Relaxed surfaces of CoSiBe2 (Fm-3m)

Miller indices refer to the conventional cell with roughly a = 5.2 Å. A slab's termination, or an adsorbate's site, needn't be the most stable one. Unless it was free, the lattice is the bulk crystal's, which may come from another functional.

A (111) slab (20 Be, 10 Co and 10 Si atoms), relaxed in r2SCAN with the first 18 atoms held:
40
Lattice="3.716 0 0 0 6.4362 0 0 0 29.1903" pbc="T T F"
Co 0 2.145 11.561
Co 1.858 5.364 11.561
Be 1.858 1.073 12.32
Be 0 4.291 12.32
Si 0 0 13.078
Si 1.858 3.218 13.078
Be 0 2.145 13.837
Be 1.858 5.364 13.837
Co 1.858 1.073 14.595
Co 0 4.291 14.595
Be 0 0 15.354
Be 1.858 3.218 15.354
Si 0 2.145 16.112
Si 1.858 5.364 16.112
Be 1.858 1.073 16.871
Be 0 4.291 16.871
Co 0 0 17.629
Co 1.858 3.218 17.629
Si 0 1.104 7.171
Be 1.858 6.181 7.326
Be 0 3.315 7.831
Co 1.858 1.952 8.065
Co 0 5.569 8.443
Be 1.858 4.23 8.45
Be 0 1.617 9.409
Si 1.858 0.078 9.55
Si 0 4.075 10.17
Be 1.858 2.469 10.281
Be 0 6.392 10.852
Be 0 2.19 18.339
Be 1.858 6.113 18.909
Si 0 4.506 19.02
Si 1.858 2.068 19.641
Be 0 0.528 19.782
Co 0 3.012 20.747
Be 1.858 4.352 20.74
Co 1.858 0.194 21.125
Be 0 5.266 21.359
Be 1.858 2.401 21.864
Si 0 1.041 22.02

A (111) slab (10 Be, 5 Co and 5 Si atoms), relaxed in r2SCAN with the first 8 atoms held:
20
Lattice="3.716 0 0 -1.858 3.2181 0 0 0 28.4318" pbc="T T F"
Co 0 2.145 11.561
Be 1.858 1.073 12.32
Si 0 0 13.078
Be 0 2.145 13.837
Co 1.858 1.073 14.595
Be 0 0 15.354
Si 0 2.145 16.112
Be 1.858 1.073 16.871
Si 0 2.145 7.075
Be 1.858 1.073 7.792
Co 0 0 8.409
Be 0 2.145 9.325
Si 1.858 1.073 10.073
Be 0 0 10.768
Co 0 0 17.68
Be 0 2.145 18.282
Si 1.858 1.073 19.205
Co 0 2.145 20.411
Be 0 0 20.903
Be 1.858 1.073 21.389

A (211) slab (20 Be, 10 Co and 10 Si atoms), relaxed in r2SCAN with the first 16 atoms held:
40
Lattice="3.716 0 0 0 9.1022 0 0 0 23.6743" pbc="T T F"
Co 1.858 0 10.228
Be 1.858 2.276 10.228
Si 1.858 4.551 10.228
Be 1.858 6.827 10.228
Si 0 1.517 11.301
Be 0 3.793 11.301
Co 0 6.068 11.301
Be 0 8.344 11.301
Be 1.858 0.759 12.374
Co 1.858 3.034 12.374
Be 1.858 5.31 12.374
Si 1.858 7.585 12.374
Co 0 0 13.446
Be 0 2.276 13.446
Si 0 4.551 13.446
Be 0 6.827 13.446
Si 0 4.264 7.031
Be 0 2.03 7.17
Be 0 6.492 7.246
Co 0 8.764 7.285
Si 1.858 0.765 7.599
Be 1.858 7.487 7.686
Be 1.858 3.052 7.874
Co 1.858 5.236 8.063
Be 0 1.133 9.108
Co 0 3.382 9.19
Be 0 5.549 9.209
Si 0 7.868 9.223
Si 1.858 1.235 14.451
Be 1.858 3.553 14.465
Co 1.858 5.72 14.484
Be 1.858 7.969 14.567
Co 0 3.866 15.612
Be 0 6.05 15.801
Be 0 1.615 15.988
Si 0 8.338 16.076
Co 1.858 0.338 16.39
Be 1.858 2.611 16.429
Be 1.858 7.072 16.504
Si 1.858 4.838 16.643

A (100) slab (24 Be, 12 Co and 12 Si atoms), relaxed in r2SCAN with the first 20 atoms held:
48
Lattice="3.716 0 0 0 7.4319 0 0 0 29.7855" pbc="T T F"
Be 1.858 0 12.265
Be 0 1.858 12.265
Be 1.858 3.716 12.265
Be 0 5.574 12.265
Co 0 0 13.579
Si 1.858 1.858 13.579
Co 0 3.716 13.579
Si 1.858 5.574 13.579
Be 1.858 0 14.893
Be 0 1.858 14.893
Be 1.858 3.716 14.893
Be 0 5.574 14.893
Si 0 0 16.207
Co 1.858 1.858 16.207
Si 0 3.716 16.207
Co 1.858 5.574 16.207
Be 1.858 0 17.52
Be 0 1.858 17.52
Be 1.858 3.716 17.52
Be 0 5.574 17.52
Si 1.858 4.451 7.307
Be 0 5.722 7.287
Be 1.858 6.927 7.385
Co 0 3.529 8.145
Si 1.858 1.788 8.236
Co 0 0.258 8.398
Be 0 5.566 9.426
Be 1.858 7.094 9.538
Be 1.858 3.811 9.561
Be 0 2.002 9.696
Si 0 7.414 10.84
Co 1.858 1.783 10.891
Si 0 3.819 10.921
Co 1.858 5.523 11.083
Co 0 0.051 18.703
Si 1.858 1.755 18.865
Co 0 3.791 18.895
Si 1.858 5.592 18.946
Be 1.858 3.572 20.089
Be 0 1.763 20.225
Be 0 5.911 20.247
Be 1.858 0.008 20.359
Co 1.858 5.316 21.387
Si 0 3.785 21.549
Co 1.858 2.045 21.641
Be 0 6.079 22.4
Si 0 1.123 22.478
Be 1.858 7.284 22.498
